Relaxed structures from a DFT study of these cases:
- an O vacancy with added 2 H near the interface of amorphous Al2O3 on amorphous SiO2
- an O vacancy near the interface of amorphous Al2O3 on amorphous SiO2

They can include metastable forms and reference structures, such as a clean host or a free molecule. Learned potentials proposed many of the starting structures, and made any amorphous part.

A periodic cell (Al52H2O147Si35, charge +2), relaxed in r2SCAN:
236
Lattice="11 0 0 0 11 0 0 0 24.3453" pbc="T T T"
Al 2.37 8.389 0.025
Al 5.338 1.008 0.117
Al 2.487 2.915 0.123
O 2.861 6.347 0.181
Si 7.111 7.424 0.221
O 1.038 1.958 0.376
Si 8.89 5.16 0.396
O 4.172 8.704 0.354
O 4.064 2.174 0.504
Al 5.998 4.824 0.568
O 2.343 10.288 0.596
Al 0.845 0.217 0.739
Al 10.509 2.813 0.839
O 7.646 4.353 1.141
O 9.458 1.53 1.21
O 6.057 6.555 1.167
Al 9.84 7.767 1.19
O 8.078 8.316 1.227
O 9.523 6.047 1.643
Al 3.806 10.025 1.579
O 5.112 0.203 1.738
O 1.847 7.988 1.687
O 2.633 3.733 1.758
Al 2.371 6.308 1.911
O 5.432 4.132 2.078
Al 4.168 2.967 2.155
O 10.904 3.549 2.409
O 0.594 10.872 2.502
Al 8.485 1.271 2.567
O 10.499 8.537 2.568
Al 7.395 9.104 2.787
Al 1.24 9.199 2.839
O 7.468 10.847 2.781
Al 5.422 6.782 2.889
Al 7.119 4.117 2.981
Al 10.305 5.159 2.976
O 1.179 5.552 2.97
O 5.796 8.466 2.98
O 7.072 2.281 3.112
Al 5.909 0.873 3.243
Al 1.513 3.699 3.174
O 3.677 6.441 3.171
O 3.048 9.873 3.165
O 4.404 2.019 3.625
O 8.745 4.378 3.707
Al 0.299 0.907 3.885
O 1.65 2.008 3.884
O 6.359 5.635 3.937
O 9.559 1.336 4.005
O 8.377 8.436 4.075
O 10.121 6.29 4.307
Al 10.17 8.012 4.281
O 2.728 4.087 4.454
O 0.938 8.583 4.503
Al 3.842 10.309 4.649
Al 3.006 5.776 4.747
O 5.523 10.863 4.692
Al 3.152 2.368 4.967
Al 9.065 5.239 5.32
Al 9.377 2.389 5.414
O 10.884 3.253 5.447
O 0.227 10.922 5.449
O 3.001 0.563 5.596
Al 6.177 5.983 5.745
O 3.501 8.871 5.65
O 4.369 5.74 5.825
Al 7.824 8.25 5.755
O 7.965 6.443 6.027
Al 1.827 8.353 5.953
O 8.371 3.673 6.086
O 1.972 6.623 6.126
O 7.908 10.062 6.115
Al 6.444 0.072 6.237
O 6.056 7.782 6.16
O 9.804 8.397 6.178
Al 9.64 10.405 6.299
Al 1.598 0.187 6.541
O 6.536 1.697 6.674
O 3.534 2.99 6.691
O 10.275 5.548 6.683
O 9.439 1.189 6.771
Al 4.69 8.58 6.893
Al 0.007 4.033 6.961
O 6.093 4.652 7.033
Al 7.087 3.218 7.162
Al 4.335 4.592 7.265
O 5.546 10.057 7.316
O 1.609 9.544 7.398
O 1.256 1.501 7.649
Al 9.771 6.945 7.607
O 1.551 4.288 7.696
Al 1.853 6.006 7.835
H 10.963 9.723 8.083
O 10.169 10.304 8.09
Al 10.511 1.508 8.163
Al 2.523 2.847 8.211
O 10.134 3.221 8.301
O 3.544 5.917 8.362
O 0.444 6.998 8.469
O 3.963 8.771 8.548
O 8.758 8.158 8.61
O 8.7 5.74 8.743
O 7.376 3.333 8.971
O 4.278 3.659 8.988
Al 5.653 9.601 9.037
Al 2.424 9.412 9.075
Al 8.991 4.101 9.318
Al 8.862 9.736 9.337
O 7.266 10.459 9.32
Al 7.718 7.005 9.449
O 6.217 7.96 9.694
H 0.503 0.369 9.837
O 10.708 1.01 9.923
O 2.006 2.696 9.929
Al 5.852 3.683 9.852
O 1.992 10.866 9.959
O 4.963 10.964 9.97
Al 3.736 5.347 10.138
O 1.752 5.455 10.209
Al 0.672 6.877 10.251
O 1.912 8.198 10.331
O 5.636 5.32 10.426
Al 6.67 0.701 10.543
O 9.901 4.162 10.819
O 8.297 1.274 10.927
Si 9.548 0.269 11.043
Al 2.073 1.293 10.975
O 5.931 2.397 11.124
O 10.291 7.345 11.149
O 7.78 6.723 11.182
O 4.016 6.867 11.19
Al 1.519 3.943 11.252
Al 5.875 6.992 11.298
Al 4.426 10.616 11.584
O 3.338 4.116 11.681
Si 2.878 7.914 11.682
O 7.684 3.977 12.129
O 3.578 9.259 12.083
O 6.104 10.883 12.093
O 3.382 0.92 12.163
O 1.063 2.203 12.152
Si 9.083 7.031 12.166
Si 9.285 4.223 12.325
O 10.272 0.42 12.48
Si 6.512 3.014 12.595
O 0.896 4.795 12.654
O 1.869 7.253 12.721
O 6.074 7.923 12.794
O 9.357 5.683 13.006
Si 10.825 1.798 13.182
O 9.786 3.007 13.23
O 8.655 8.224 13.158
O 5.383 3.945 13.282
Si 3.764 4.046 13.275
O 6.98 1.798 13.567
Si 1.595 5.883 13.597
Si 6.346 0.308 13.666
Si 3.416 1.106 13.844
Si 7.179 8.445 13.858
O 3.252 2.69 14.033
O 3.083 5.304 14.027
O 4.848 0.483 14.262
O 7.138 10.064 14.251
O 2.304 0.196 14.526
O 0.138 1.491 14.711
O 0.64 6.322 14.783
O 7.071 7.703 15.272
Si 1.107 0.544 15.592
O 0.369 10.239 16.119
Si 10.949 6.476 16.23
O 9.766 5.391 16.45
O 10.302 7.95 16.42
O 1.743 1.361 16.788
Si 6.865 7.825 16.88
O 5.381 7.288 17.217
Si 10.691 9.285 17.246
O 1.125 6.273 17.298
O 7.088 9.402 17.31
O 8.123 1.183 17.592
O 7.784 6.707 17.59
O 1.707 3.748 17.671
Si 8.817 5.486 17.778
O 3.183 8.318 17.907
O 8.151 3.996 17.964
O 9.458 10.008 17.968
Si 1.837 2.223 18.136
Si 7.963 10.584 18.071
Si 1.863 5.235 18.273
O 3.418 5.687 18.272
Si 4.207 7.114 18.285
O 0.674 8.914 18.454
Si 7.979 2.503 18.603
O 3.279 1.965 18.824
O 9.752 6.022 18.991
Si 2.175 8.966 18.988
O 0.719 1.72 19.215
O 6.495 2.257 19.238
O 2.567 10.494 19.229
O 7.3 10.751 19.554
O 1.125 5.213 19.722
O 4.721 7.279 19.831
Si 3.31 0.749 19.9
O 9.033 2.413 19.856
Si 6.314 0.913 20.15
O 4.814 0.346 20.191
Si 10.676 5.709 20.286
O 2.324 8.089 20.34
Si 0.783 1.363 20.816
Si 3.663 7.514 21.045
O 9.743 4.676 21.094
O 2.376 1.197 21.175
Si 9.565 3.108 21.236
O 10.97 0.055 21.284
O 10.984 6.831 21.368
O 0.045 2.553 21.619
O 6.59 1.302 21.667
O 3.374 6.186 21.904
O 4.275 8.628 22.044
O 9.873 8.946 22.148
O 8.524 2.838 22.443
Si 10.083 10.489 22.535
Si 10.994 7.856 22.595
O 8.664 0.228 22.719
Si 7.691 1.503 22.815
O 1.495 8.367 22.911
O 2.465 4.073 23.236
Si 3.414 5.362 23.284
Si 5.027 9.154 23.335
O 5.075 10.726 23.374
O 6.449 8.382 23.494
O 4.939 4.899 23.604
O 7.979 6.227 23.866
O 10.488 7.309 24.037
O 10.795 10.496 23.974
O 6.877 1.719 24.197
O 10.002 4.176 24.22

A periodic cell (Al52H2O147Si35, charge +4), relaxed in HSE06:
236
Lattice="11 0 0 0 11 0 0 0 24.3453" pbc="T T T"
Al 5.474 0.952 0.097
Al 2.602 2.827 0.143
Al 2.332 8.18 0.08
O 2.864 6.296 0.249
Si 7.143 7.356 0.164
O 4.11 8.654 0.34
O 1.155 1.87 0.424
Si 8.962 5.075 0.427
O 4.162 2.071 0.55
Al 6.095 4.824 0.598
Al 0.726 0.174 0.854
Al 10.67 2.783 0.866
O 2.234 10.14 0.909
O 8.196 8.261 1.002
Al 9.941 7.638 1.103
O 7.734 4.294 1.232
O 6.135 6.573 1.25
O 9.792 1.388 1.367
Al 3.881 10.04 1.51
O 5.26 0.088 1.707
O 9.649 5.943 1.671
O 1.627 7.816 1.725
O 2.701 3.662 1.79
Al 2.476 6.237 2.006
O 5.522 4.016 2.051
Al 4.237 2.891 2.201
O 0.032 3.587 2.407
Al 8.546 1.146 2.489
O 9.951 8.515 2.621
O 0.577 10.697 2.617
Al 8.175 9.019 2.706
O 7.643 10.682 2.723
Al 1.639 9.253 2.79
Al 7.17 3.955 2.985
Al 5.657 6.661 2.992
O 7.158 2.118 3.092
Al 10.383 5.102 3.09
Al 5.951 0.716 3.239
Al 1.606 3.592 3.239
O 3.846 6.462 3.169
O 3.367 9.685 3.207
O 1.381 5.508 3.25
O 6.843 8.018 3.432
O 4.478 1.87 3.627
O 8.855 4.147 3.804
Al 0.352 0.786 3.933
O 1.654 1.901 3.922
O 6.428 5.364 3.956
O 9.517 1.156 4.1
O 10.007 6.348 4.287
O 1.077 8.528 4.338
O 2.873 3.902 4.439
Al 10.347 8.061 4.358
Al 2.896 5.657 4.719
O 8.851 9.121 4.712
O 5.605 10.682 4.669
Al 3.918 10.034 4.894
Al 3.222 2.203 4.996
Al 9.355 2.669 5.186
Al 7.342 8.11 5.174
O 10.897 3.463 5.323
Al 8.99 5.314 5.373
O 0.175 10.819 5.451
O 2.973 0.401 5.605
Al 9.328 10.896 5.573
O 4.315 5.511 5.713
Al 6.073 5.853 5.692
O 7.831 6.538 5.839
O 5.746 7.669 5.806
O 3.376 8.658 5.872
Al 1.648 8.188 6.015
O 8.31 3.75 6.121
O 1.891 6.447 6.155
Al 6.249 0.1 6.293
O 10.677 8.054 6.383
Al 1.542 0.062 6.594
O 9.475 1.404 6.582
O 6.369 1.745 6.583
O 7.88 10.344 6.562
O 3.54 2.848 6.758
O 10.114 5.53 6.764
H 10.628 8.925 6.793
Al 10.978 4.059 6.941
O 6.074 4.665 7.037
Al 7.01 3.204 7.128
O 5.287 9.975 7.137
Al 4.312 4.515 7.211
Al 4.643 8.149 7.166
O 1.491 9.516 7.483
O 1.163 1.449 7.623
O 1.557 4.245 7.629
Al 9.923 6.896 7.81
Al 1.918 5.938 7.978
Al 2.392 2.753 8.148
O 3.723 6.151 8.117
Al 10.412 1.474 8.161
O 8.746 8.188 8.245
Al 8.296 9.871 8.226
O 10.093 3.253 8.328
O 9.884 10.687 8.435
O 6.006 7.875 8.502
O 0.469 6.807 8.675
O 3.809 8.871 8.731
O 7.268 3.33 8.924
O 8.671 5.813 8.925
Al 5.394 9.718 8.875
O 4.316 3.886 9.008
Al 7.495 7.168 9.044
Al 2.228 9.396 9.133
Al 8.834 4.106 9.224
H 10.296 10.394 9.256
O 7.062 10.212 9.375
O 4.913 0.292 9.685
O 2.001 2.744 9.875
Al 5.819 3.675 9.939
O 2.097 5.47 9.898
Al 3.942 5.564 9.874
O 2.213 10.894 10.035
O 10.748 1.329 10.124
Al 6.525 0.601 10.509
O 8.161 1.181 10.487
O 5.785 5.354 10.471
Al 0.689 6.796 10.491
O 1.86 8.171 10.471
Al 1.526 1.355 10.848
O 7.462 7.459 10.805
O 9.303 3.527 10.948
O 10.197 7.674 10.938
Si 9.482 1.778 11.055
Al 1.769 4.093 11.101
O 4.127 6.949 11.091
Al 3.9 10.909 11.091
O 5.95 2.529 11.277
Al 5.887 6.798 11.531
Si 3.015 8.024 11.671
O 3.361 4.114 11.797
Si 8.862 7.417 11.768
O 3.76 9.376 11.828
O 5.72 10.949 11.932
O 0.875 5.557 11.963
O 2.931 1 12.087
O 0.937 2.653 12.148
O 8.91 5.859 12.175
Si 8.992 4.334 12.471
O 9.756 1.465 12.597
Si 6.262 2.925 12.884
O 7.565 3.836 12.89
O 2.242 7.481 12.962
O 8.52 8.314 13.047
O 6.061 7.43 13.093
Si 10.822 2.444 13.376
Si 3.537 3.929 13.404
Si 1.486 6.122 13.443
Si 5.904 0.114 13.545
O 10.128 3.897 13.492
O 5.15 3.882 13.555
Si 3.067 0.987 13.745
O 6.598 1.577 13.689
Si 7.12 8.316 13.936
O 2.605 5.1 14.029
O 3.022 2.558 14.103
O 6.721 9.885 14.115
O 4.425 0.251 14.161
O 1.86 0.152 14.374
O 0.327 6.421 14.487
O 0.085 1.867 14.82
O 7.307 7.715 15.394
Si 0.875 0.646 15.579
Si 10.851 6.503 16.06
O 10.957 10.456 16.087
O 9.634 5.47 16.334
O 10.331 7.997 16.37
O 1.732 1.233 16.777
O 1.116 6.126 16.968
Si 6.891 7.816 16.963
O 5.389 7.27 17.167
Si 10.619 9.338 17.226
O 7.037 9.393 17.403
O 8.125 1.127 17.638
O 1.647 3.65 17.608
Si 8.791 5.462 17.739
O 7.748 6.686 17.727
O 8.172 3.95 17.91
O 3.183 8.255 17.87
O 3.41 5.62 18.024
Si 1.835 2.141 18.102
Si 1.853 5.183 18.051
O 9.403 9.883 18.112
Si 4.192 7.034 18.199
Si 7.944 10.546 18.153
O 0.749 9.02 18.308
Si 8.009 2.479 18.598
O 3.288 1.939 18.778
O 9.8 5.933 18.91
Si 2.211 8.964 18.934
O 0.749 1.623 19.213
O 2.674 10.458 19.219
O 6.559 2.272 19.317
O 1.205 5.305 19.539
O 7.316 10.749 19.642
O 9.102 2.411 19.816
O 4.638 7.111 19.779
Si 3.352 0.747 19.875
O 4.847 0.393 20.231
Si 6.347 0.927 20.206
Si 10.76 5.686 20.177
O 2.309 8.09 20.303
Si 0.833 1.271 20.811
Si 3.626 7.459 20.996
O 9.934 4.624 21.058
O 2.426 1.179 21.158
Si 9.637 3.076 21.195
O 0.027 6.837 21.25
O 0.107 10.925 21.328
O 0.056 2.422 21.631
O 6.602 1.252 21.756
O 3.353 6.189 21.966
O 4.272 8.592 21.974
O 9.876 8.872 22.207
O 8.55 2.85 22.383
Si 0.001 7.753 22.548
Si 10.165 10.412 22.548
O 8.803 0.252 22.695
Si 7.792 1.487 22.795
O 1.472 8.287 22.971
O 2.563 4.017 23.292
Si 3.463 5.337 23.318
Si 4.985 9.073 23.293
O 5.041 10.643 23.443
O 6.377 8.252 23.463
O 4.997 4.95 23.672
O 7.934 6.052 23.902
O 10.486 7.071 23.947
O 10.819 10.376 24.025
O 7.053 1.611 24.248
O 10.022 4.048 24.237

A periodic cell (Al52H2O147Si35, charge +2), relaxed in HSE06:
236
Lattice="11 0 0 0 11 0 0 0 24.3453" pbc="T T T"
Al 5.313 1.006 0.091
Al 2.357 8.338 0.052
Al 2.451 2.893 0.18
O 2.855 6.321 0.239
O 1.009 1.919 0.323
Si 7.098 7.41 0.306
Si 8.855 5.13 0.439
O 4.154 8.689 0.377
O 4.043 2.164 0.514
Al 5.938 4.82 0.577
O 2.306 10.243 0.573
Al 0.819 0.187 0.682
Al 10.492 2.785 0.785
O 9.427 1.492 1.091
O 7.58 4.335 1.154
O 6.007 6.535 1.203
Al 9.832 7.689 1.285
O 8.068 8.23 1.359
Al 3.763 10.033 1.553
O 5.075 0.195 1.714
O 9.528 5.954 1.697
O 1.829 7.963 1.72
O 2.551 3.591 1.861
Al 2.353 6.292 1.967
O 5.358 4.087 2.07
Al 4.111 2.902 2.2
Al 8.419 1.186 2.397
O 10.885 3.474 2.366
O 0.627 10.882 2.463
O 10.474 8.566 2.611
O 7.422 10.789 2.737
Al 1.229 9.195 2.843
Al 7.006 4.067 2.944
Al 5.403 6.756 2.926
Al 7.398 9.051 2.901
O 7.035 2.218 3.041
O 1.172 5.497 2.986
Al 10.349 5.071 3.053
O 5.806 8.416 3.072
Al 5.882 0.822 3.207
O 3.671 6.398 3.211
O 3.052 9.886 3.154
Al 1.442 3.681 3.324
O 4.367 1.944 3.662
O 8.62 4.197 3.72
O 9.522 1.296 3.839
Al 0.28 0.862 3.85
O 6.317 5.571 3.935
O 1.539 2.028 4.109
O 9.995 6.36 4.194
O 8.39 8.584 4.259
Al 10.186 8.071 4.361
O 2.823 4.029 4.512
O 0.971 8.592 4.505
Al 9.329 2.834 4.721
Al 3.851 10.271 4.651
O 5.549 10.861 4.698
Al 3.088 5.722 4.804
O 10.73 3.955 4.874
Al 3.149 2.312 5.051
Al 9.28 5.309 5.374
O 0.207 10.857 5.37
O 2.988 0.495 5.628
O 3.561 8.785 5.593
Al 6.225 5.919 5.744
O 1.89 6.513 5.948
Al 8.003 8.112 5.939
Al 1.871 8.255 5.93
O 4.393 5.838 5.969
O 8.004 6.297 6.056
Al 6.486 0.115 6.196
Al 9.671 0.215 6.183
O 10.024 1.898 6.199
O 8.624 3.784 6.2
O 6.191 7.737 6.171
O 9.868 8.106 6.21
O 8.115 10.244 6.348
Al 1.553 0.025 6.527
O 6.891 1.688 6.634
Al 10.533 3.573 6.775
O 10.417 5.449 6.842
Al 4.785 8.526 6.808
O 3.565 2.913 6.878
O 6.081 4.496 6.896
Al 7.263 3.257 7.182
O 5.652 10.02 7.224
O 1.189 3.873 7.298
O 1.667 9.427 7.332
Al 4.322 4.562 7.369
Al 1.301 5.653 7.426
Al 9.785 6.927 7.632
O 1.265 1.221 7.761
O 9.883 10.921 7.971
Al 2.225 2.715 8.077
O 2.944 5.455 8.224
O 8.4 8.141 8.174
Al 8.464 9.909 8.173
O 0.422 6.992 8.431
O 4.051 8.715 8.435
O 10.103 2.989 8.502
Al 10.701 1.343 8.646
O 7.549 3.519 8.956
O 8.96 5.875 8.983
Al 2.479 9.305 8.959
Al 5.641 9.675 8.981
O 4.673 4.192 9.219
O 7.29 10.488 9.264
Al 9.168 4.153 9.414
Al 7.653 7.01 9.465
O 5.022 0.169 9.709
O 6.204 8.122 9.75
O 1.921 2.657 9.852
Al 6.22 4.061 9.988
Al 3.303 5.085 10.008
O 2.463 10.72 10.016
Al 0.696 6.869 10.159
O 2.026 8.071 10.215
O 10.931 0.81 10.328
O 1.505 5.329 10.289
O 6.61 5.766 10.393
Al 6.635 0.761 10.464
Al 1.705 1.176 10.871
O 8.323 1.187 10.857
O 8.395 7.777 10.946
O 6.043 2.544 11.022
O 9.988 4.122 10.975
O 4.028 6.546 10.963
H 9.493 9.933 11.097
Al 4.068 10.7 11.115
Al 5.714 7.157 11.184
H 7.845 8.534 11.178
Si 9.621 0.378 11.295
Al 1.274 3.931 11.403
O 10.767 7.457 11.472
Si 3.032 7.773 11.496
O 4.024 9.007 11.596
O 3.152 4.048 11.671
O 5.829 10.975 11.911
O 3.082 0.793 12.113
O 0.926 2.303 12.218
O 7.7 3.945 12.219
Si 9.402 7.357 12.258
Si 9.258 4.345 12.424
Si 6.475 2.989 12.575
O 6.346 7.76 12.687
O 10.055 0.685 12.812
O 0.845 4.933 12.785
O 9.149 5.889 12.829
O 2.218 7.288 12.764
O 5.31 3.947 13.15
Si 3.687 3.971 13.226
Si 10.769 2.025 13.392
O 8.826 8.375 13.358
Si 6.12 0.245 13.491
O 6.813 1.725 13.512
O 9.8 3.297 13.493
Si 1.698 5.976 13.635
Si 3.268 1.007 13.752
Si 7.243 8.436 13.858
O 3.229 2.6 13.967
O 3.098 5.223 14.06
O 6.989 10.042 14.056
O 4.676 0.363 14.19
O 2.13 0.163 14.486
O 0.758 6.545 14.792
O 0.197 1.744 14.896
O 7.033 7.736 15.272
Si 1.085 0.622 15.651
Si 0.025 6.556 16.233
O 0.231 10.401 16.198
O 9.842 5.456 16.405
O 10.363 8.013 16.466
O 1.914 1.317 16.809
Si 6.877 7.813 16.891
O 1.171 6.266 17.306
O 5.419 7.24 17.271
Si 10.693 9.35 17.309
O 7.103 9.386 17.323
O 7.83 6.689 17.539
O 8.145 1.153 17.582
O 1.671 3.72 17.689
Si 8.879 5.483 17.73
O 8.237 3.975 17.895
O 3.206 8.239 17.924
Si 1.876 2.201 18.146
O 9.442 9.962 18.093
Si 7.96 10.572 18.097
Si 1.869 5.204 18.282
O 3.436 5.617 18.28
Si 4.226 7.041 18.313
O 0.74 8.989 18.46
Si 8.015 2.496 18.559
O 3.288 2.022 18.908
O 9.775 6.005 18.978
Si 2.242 8.972 18.983
O 2.707 10.485 19.149
O 0.74 1.622 19.166
O 6.526 2.285 19.198
O 7.272 10.771 19.558
O 1.129 5.214 19.728
O 9.049 2.389 19.823
Si 3.328 0.748 19.91
O 4.708 7.194 19.868
Si 6.325 0.966 20.139
O 4.832 0.404 20.235
Si 10.671 5.681 20.292
O 2.361 8.143 20.369
Si 0.766 1.303 20.774
O 9.717 4.636 21.063
Si 3.66 7.484 21.074
O 10.873 0.053 21.245
O 2.338 1.083 21.17
Si 9.593 3.065 21.203
O 10.97 6.757 21.424
O 0.098 2.554 21.533
O 6.602 1.373 21.652
O 3.308 6.175 21.94
O 4.337 8.55 22.079
O 9.877 8.888 22.123
O 8.625 2.721 22.446
Si 10.033 10.436 22.499
Si 10.968 7.803 22.636
O 8.581 0.107 22.704
Si 7.704 1.448 22.809
O 1.474 8.291 22.951
O 2.428 4.068 23.311
Si 3.378 5.351 23.317
Si 5.032 9.135 23.371
O 5.033 10.708 23.373
O 4.91 4.898 23.598
O 6.471 8.418 23.608
O 7.952 6.22 23.933
O 10.772 10.48 23.916
O 10.438 7.314 24.093
O 6.876 1.666 24.187
O 9.939 4.154 24.21

A periodic cell (Al52H2O147Si35, charge +1, net moment 1 μB), relaxed in HSE06:
236
Lattice="11 0 0 0 11 0 0 0 24.3453" pbc="T T T"
Al 5.295 1.013 0.103
Al 2.345 8.361 0.066
Al 2.431 2.901 0.2
O 0.988 1.923 0.308
O 2.844 6.329 0.251
Si 7.079 7.421 0.318
Si 8.828 5.138 0.441
O 4.143 8.704 0.378
O 4.03 2.177 0.519
Al 5.909 4.832 0.59
O 2.303 10.257 0.579
Al 0.81 0.195 0.697
Al 10.465 2.793 0.767
O 9.383 1.506 1.034
O 7.551 4.344 1.149
O 5.987 6.544 1.208
Al 9.809 7.695 1.3
O 8.051 8.24 1.363
Al 3.755 10.034 1.579
O 5.06 0.203 1.716
O 9.507 5.958 1.694
O 1.825 7.979 1.728
O 2.526 3.58 1.877
Al 2.339 6.305 1.982
O 5.33 4.1 2.079
Al 4.09 2.906 2.218
O 10.868 3.49 2.332
Al 8.399 1.195 2.366
O 0.61 10.889 2.469
O 10.461 8.572 2.614
O 7.412 10.792 2.729
Al 5.391 6.77 2.943
Al 7.385 9.055 2.93
Al 1.21 9.202 2.858
O 7.01 2.224 3.016
Al 6.982 4.074 2.951
Al 10.333 5.068 3.049
O 1.156 5.498 2.978
O 5.778 8.436 3.045
Al 5.87 0.821 3.221
O 3.659 6.401 3.22
O 3.033 9.9 3.169
Al 1.401 3.678 3.346
O 4.349 1.948 3.672
O 8.599 4.204 3.711
O 9.519 1.337 3.764
Al 0.247 0.856 3.874
O 6.311 5.583 3.939
O 1.518 2.019 4.108
O 9.995 6.353 4.187
O 8.37 8.521 4.254
Al 10.16 8.066 4.374
O 2.796 4.027 4.519
O 0.956 8.589 4.503
Al 9.307 2.83 4.7
Al 3.831 10.28 4.675
O 5.525 10.861 4.695
O 10.73 3.937 4.83
Al 3.08 5.72 4.815
Al 3.124 2.305 5.058
Al 9.252 5.324 5.367
O 0.154 10.85 5.384
O 2.943 0.496 5.639
O 3.526 8.781 5.591
Al 6.239 5.953 5.759
Al 1.836 8.253 5.94
O 4.393 5.822 5.965
O 1.881 6.509 5.953
Al 8.005 8.227 6.018
O 9.982 1.886 6.15
O 8.014 6.34 6.071
Al 6.527 0.086 6.191
Al 9.592 0.187 6.223
O 8.616 3.796 6.188
O 6.164 7.752 6.157
O 9.904 8.108 6.213
O 8.097 10.223 6.188
Al 1.501 0.022 6.534
O 6.873 1.698 6.575
Al 10.514 3.547 6.751
O 10.42 5.429 6.808
Al 4.762 8.537 6.798
O 3.555 2.908 6.881
O 6.09 4.513 6.909
Al 7.254 3.246 7.164
O 5.597 10.044 7.194
O 1.171 3.852 7.283
O 1.639 9.426 7.34
Al 4.322 4.555 7.36
Al 1.275 5.635 7.417
Al 9.748 6.896 7.594
O 1.248 1.216 7.784
O 9.852 10.965 7.976
Al 2.211 2.712 8.078
O 8.315 8.095 8.086
O 2.926 5.429 8.213
O 0.386 6.948 8.438
O 4.034 8.708 8.427
O 10.095 2.966 8.493
Al 10.697 1.33 8.698
Al 8.758 9.758 8.684
O 8.918 5.823 8.917
Al 5.674 9.674 8.936
O 7.537 3.472 8.952
Al 2.473 9.309 8.953
O 4.669 4.188 9.215
O 7.284 10.506 9.216
Al 9.154 4.13 9.394
Al 7.618 6.962 9.42
O 5.025 0.147 9.698
O 6.191 8.095 9.698
O 1.895 2.656 9.862
Al 6.215 4.038 9.98
Al 3.311 5.105 9.992
O 2.458 10.724 10.015
Al 0.68 6.882 10.165
O 2.02 8.073 10.214
O 1.518 5.348 10.303
O 10.92 0.789 10.393
O 6.612 5.742 10.398
Al 6.646 0.712 10.456
H 8.896 8.525 10.485
O 8.326 1.095 10.934
Al 1.701 1.171 10.884
O 4.043 6.551 10.941
O 8.446 7.703 10.884
O 6.048 2.515 11.015
O 9.979 4.112 10.961
Al 4.068 10.691 11.095
Al 5.741 7.18 11.164
Si 9.645 0.356 11.425
Al 1.3 3.938 11.395
H 9.593 9.905 11.437
O 10.798 7.454 11.531
Si 3.043 7.767 11.481
O 4.026 9.005 11.592
O 3.172 4.045 11.664
O 5.804 10.968 11.909
O 3.081 0.78 12.112
O 0.952 2.328 12.239
O 7.714 3.888 12.215
Si 9.384 7.332 12.24
Si 9.253 4.335 12.409
Si 6.477 2.953 12.565
O 6.319 7.697 12.71
O 0.868 4.936 12.783
O 9.116 5.87 12.814
O 2.255 7.285 12.77
O 10.075 0.766 12.919
O 5.328 3.929 13.144
Si 3.707 3.962 13.216
Si 10.816 2.102 13.439
O 8.819 8.331 13.362
Si 6.109 0.217 13.482
O 6.797 1.698 13.522
O 9.834 3.36 13.526
Si 1.726 5.975 13.627
Si 3.276 0.996 13.744
Si 7.236 8.406 13.831
O 3.254 2.59 13.963
O 6.981 10.014 14.039
O 3.12 5.21 14.061
O 4.669 0.332 14.198
O 2.12 0.175 14.486
O 0.8 6.537 14.804
O 0.27 1.849 14.946
O 7.027 7.736 15.272
Si 1.106 0.664 15.661
Si 0.051 6.57 16.231
O 0.212 10.464 16.199
O 9.858 5.481 16.41
O 10.407 8.038 16.45
O 1.969 1.304 16.832
Si 6.878 7.818 16.882
O 1.175 6.273 17.328
O 5.428 7.236 17.292
O 7.098 9.394 17.321
Si 10.704 9.381 17.294
O 7.843 6.705 17.54
O 8.157 1.16 17.576
O 1.677 3.717 17.704
Si 8.892 5.501 17.731
O 8.255 3.987 17.894
O 3.21 8.235 17.924
O 9.44 9.958 18.085
Si 7.962 10.576 18.088
Si 1.897 2.199 18.159
Si 1.87 5.204 18.297
O 3.438 5.615 18.298
Si 4.23 7.04 18.326
O 0.757 9.037 18.445
Si 8.03 2.504 18.553
O 3.3 2.038 18.942
O 9.779 6.02 18.988
Si 2.254 8.982 18.979
O 0.756 1.603 19.165
O 6.538 2.295 19.187
O 2.75 10.485 19.152
O 7.279 10.781 19.55
O 1.123 5.209 19.741
O 9.062 2.391 19.817
Si 3.344 0.75 19.928
O 4.699 7.2 19.883
Si 6.342 0.98 20.138
O 4.85 0.421 20.253
Si 10.666 5.682 20.305
O 2.35 8.148 20.365
Si 0.772 1.307 20.778
O 9.697 4.637 21.061
Si 3.645 7.493 21.087
O 2.339 1.065 21.181
Si 9.606 3.063 21.202
O 10.848 0.086 21.26
O 10.968 6.746 21.446
O 0.128 2.588 21.505
O 6.631 1.396 21.642
O 3.291 6.184 21.95
O 4.322 8.567 22.081
O 9.893 8.894 22.106
O 8.667 2.683 22.452
Si 10.025 10.438 22.511
Si 10.968 7.809 22.649
O 8.558 0.075 22.722
Si 7.71 1.438 22.823
O 1.477 8.293 22.953
O 2.414 4.075 23.324
Si 3.361 5.359 23.331
Si 5.02 9.149 23.377
O 5.033 10.723 23.365
O 4.897 4.909 23.598
O 6.454 8.423 23.608
O 7.936 6.237 23.935
O 10.774 10.479 23.92
O 10.429 7.342 24.104
O 6.857 1.675 24.179
O 9.908 4.169 24.193
